Relaxed surfaces of MoScC2 (R-3m)

Miller indices refer to the conventional cell with roughly a = 3.1 Å, c = 47.2 Å. A slab's termination, or an adsorbate's site, needn't be the most stable one. Unless it was free, the lattice is the bulk crystal's, which may come from another functional.

A (1 0 -1 10) slab (30 C, 15 Mo and 15 Sc atoms), relaxed in r2SCAN:
60
Lattice="3.1215 0 0 0 18.1445 0 0 0 26.0061" pbc="T T F"
C 0 5.054 7.866
C 0 12.049 7.87
Mo 1.561 10.625 7.994
Sc 1.561 13.707 7.99
C 0 15.409 8.101
C 0 3.657 8.282
C 0 0.182 8.383
Sc 0 7.377 8.356
Sc 1.561 1.792 8.467
Mo 1.561 16.801 8.493
Mo 1.561 4.915 9.104
C 0 9.726 9.081
C 1.561 6.953 9.774
Mo 0 11.805 10.121
C 1.561 13.319 10.259
Sc 0 14.903 10.402
C 1.561 16.661 10.415
Mo 0 0.116 10.712
Sc 1.561 9.039 10.657
C 1.561 1.541 10.75
Sc 0 3.149 11.032
C 1.561 4.792 11.127
Mo 0 6.334 11.228
C 1.561 11.191 11.503
C 0 8.3 12.142
Mo 1.561 13.139 12.473
C 0 14.657 12.62
Sc 1.561 16.291 12.67
C 0 17.973 12.774
Mo 1.561 1.343 13.003
Sc 0 10.415 13.003
C 0 2.857 13.232
Sc 1.561 4.538 13.336
C 0 6.172 13.386
Mo 1.561 7.69 13.533
C 0 12.53 13.864
C 1.561 9.638 14.503
Mo 0 14.495 14.778
C 1.561 16.038 14.88
Sc 0 17.68 14.974
C 1.561 1.144 15.256
Mo 0 2.569 15.294
Sc 1.561 11.791 15.349
C 1.561 4.169 15.591
Sc 0 5.926 15.604
C 1.561 7.51 15.747
Mo 0 9.024 15.885
C 1.561 13.876 16.232
C 0 11.103 16.925
Mo 1.561 15.914 16.902
Sc 1.561 0.893 17.539
Mo 1.561 4.029 17.513
C 0 2.503 17.623
Sc 0 13.453 17.65
C 0 17.173 17.724
C 0 5.421 17.905
Sc 1.561 7.122 18.017
Mo 1.561 10.205 18.012
C 0 8.781 18.136
C 0 15.775 18.14

A (10-17) slab (30 C, 15 Mo and 15 Sc atoms), relaxed in r2SCAN with the first 26 atoms held:
60
Lattice="3.1215 0 0 -1.5607 16.9651 0 0 0 28.9449" pbc="T T F"
C 1.561 1.458 11.735
Sc 0 3.138 12.033
C 1.561 4.746 12.36
Mo 0 11.743 12.469
Sc 1.561 8.985 12.603
Mo 0 6.227 12.737
C 1.561 13.225 12.846
Sc 0 14.833 13.173
C 1.561 16.512 13.471
C 1.561 10.971 13.749
Mo 1.561 1.005 13.858
C 0 8.004 13.966
C 0 2.463 14.245
Sc 1.561 4.143 14.542
C 0 5.751 14.869
Mo 1.561 12.748 14.978
Sc 0 9.99 15.112
Mo 1.561 7.232 15.247
C 0 14.23 15.356
Sc 1.561 15.838 15.682
C 1.561 0.552 15.98
C 0 11.976 16.258
Mo 0 2.01 16.367
C 1.561 9.009 16.476
C 1.561 3.468 16.754
Sc 0 5.148 17.052
Mo 0 10.003 7.711
C 1.561 11.433 7.751
Sc 0 13.015 8.12
C 1.561 14.673 8.479
C 1.561 8.999 8.666
Mo 0 15.955 9.073
C 0 0.533 9.158
Sc 1.561 2.049 9.495
C 0 3.968 9.831
Sc 0 8.036 10.04
Mo 1.561 10.828 9.952
C 0 12.287 10.315
Mo 1.561 5.093 10.42
Sc 1.561 13.824 10.702
C 0 15.521 10.956
C 0 9.957 11.222
C 1.561 7.037 11.343
Mo 0 0.083 11.475
C 1.561 6.721 17.423
Mo 0 13.74 17.373
Sc 1.561 11.017 17.547
Mo 0 8.186 17.708
C 1.561 14.952 18.146
Sc 0 16.926 18.237
C 0 1.551 18.572
Mo 1.561 3.09 18.694
C 1.561 13.478 18.752
C 0 10.147 18.875
C 0 4.428 19.277
Sc 1.561 6.157 19.608
C 0 7.843 19.907
Mo 1.561 9.384 20.116
Sc 0 12.068 20.155
C 1.561 10.919 21.17

A (1 0 -1 13) slab (30 C, 15 Mo and 15 Sc atoms), relaxed in r2SCAN with the first 24 atoms held:
60
Lattice="3.1215 0 0 -1.5607 19.6278 0 0 0 25.5104" pbc="T T F"
Sc 0 15.728 10.953
C 0 17.941 11.553
C 0 11.567 11.802
Mo 1.561 13.096 11.788
Sc 1.561 9.929 11.897
C 0 5.213 12.037
Mo 1.561 6.721 12.038
C 0 8.229 12.039
Sc 1.561 3.513 12.178
Mo 1.561 0.346 12.287
C 0 1.874 12.273
C 1.561 15.129 12.522
Sc 1.561 17.341 13.122
C 1.561 19.554 13.722
C 1.561 13.181 13.971
Mo 0 14.709 13.957
Sc 0 11.543 14.066
C 1.561 6.826 14.206
Mo 0 8.334 14.207
C 1.561 9.842 14.208
Sc 0 5.126 14.347
C 1.561 3.488 14.443
Mo 0 1.959 14.456
C 0 16.742 14.691
C 0 8.605 7.437
Sc 1.561 6.637 7.546
C 0 5.06 7.609
C 0 2.139 7.69
Mo 1.561 9.859 7.692
Sc 1.561 0.434 7.771
C 1.561 18.417 7.822
Mo 1.561 3.543 7.924
C 1.561 11.817 8.113
Mo 0 17.025 8.122
Sc 1.561 13.925 8.793
C 1.561 16.292 9.33
Mo 0 11.452 9.64
C 1.561 9.892 9.695
C 1.561 6.631 9.799
Sc 0 8.277 9.798
C 1.561 3.612 9.859
Sc 0 1.888 10.046
Mo 0 5.227 9.958
C 1.561 0.299 10.069
Mo 1.561 18.412 10.107
C 0 13.531 10.273
Sc 0 18.943 15.261
C 1.561 1.453 15.986
Mo 1.561 16.421 16.107
Mo 1.561 9.987 16.18
Sc 1.561 13.182 16.285
C 0 14.863 16.284
C 0 11.416 16.396
Mo 1.561 3.557 16.455
Sc 1.561 6.846 16.544
C 0 8.462 16.451
C 1.561 18.183 16.91
C 0 4.952 17.003
Sc 0 1.11 17.386
C 0 3.626 17.678

A (10-14) slab (24 C, 12 Mo and 12 Sc atoms), relaxed in r2SCAN with the first 20 atoms held:
48
Lattice="3.1215 0 0 0 16.1561 0 0 0 27.4837" pbc="T T F"
C 1.561 4.531 11.525
C 0 15.379 11.816
Mo 0 5.936 12.128
Mo 1.561 0.603 12.424
Sc 1.561 8.681 12.424
Mo 0 11.427 12.72
C 0 1.983 13.033
C 1.561 12.831 13.323
Sc 1.561 3.596 13.588
C 0 7.5 13.619
C 1.561 10.465 13.865
Sc 0 14.369 13.896
C 0 5.134 14.16
C 1.561 15.982 14.451
Mo 1.561 6.539 14.763
Mo 0 1.206 15.059
Sc 0 9.284 15.059
Mo 1.561 12.03 15.355
C 1.561 2.586 15.668
C 0 13.434 15.958
Mo 0 10.253 7.783
C 1.561 11.645 8.03
C 1.561 9.06 8.599
Sc 0 13.209 8.621
C 1.561 14.796 9.201
Sc 0 7.936 9.741
Mo 0 16.032 9.97
Mo 1.561 10.771 10.102
C 1.561 1.349 10.319
C 0 12.2 10.674
Sc 0 2.866 10.936
C 1.561 6.453 10.887
C 0 9.747 11.211
Sc 1.561 13.702 11.279
Sc 0 4.264 16.204
C 1.561 8.219 16.273
Sc 1.561 15.1 16.547
C 0 11.513 16.597
C 1.561 5.766 16.81
C 0 0.46 17.165
Mo 0 7.195 17.382
Mo 1.561 1.933 17.513
Sc 1.561 10.029 17.743
C 0 3.169 18.282
Sc 1.561 4.756 18.863
C 0 8.905 18.885
C 0 6.32 19.454
Mo 1.561 7.712 19.701
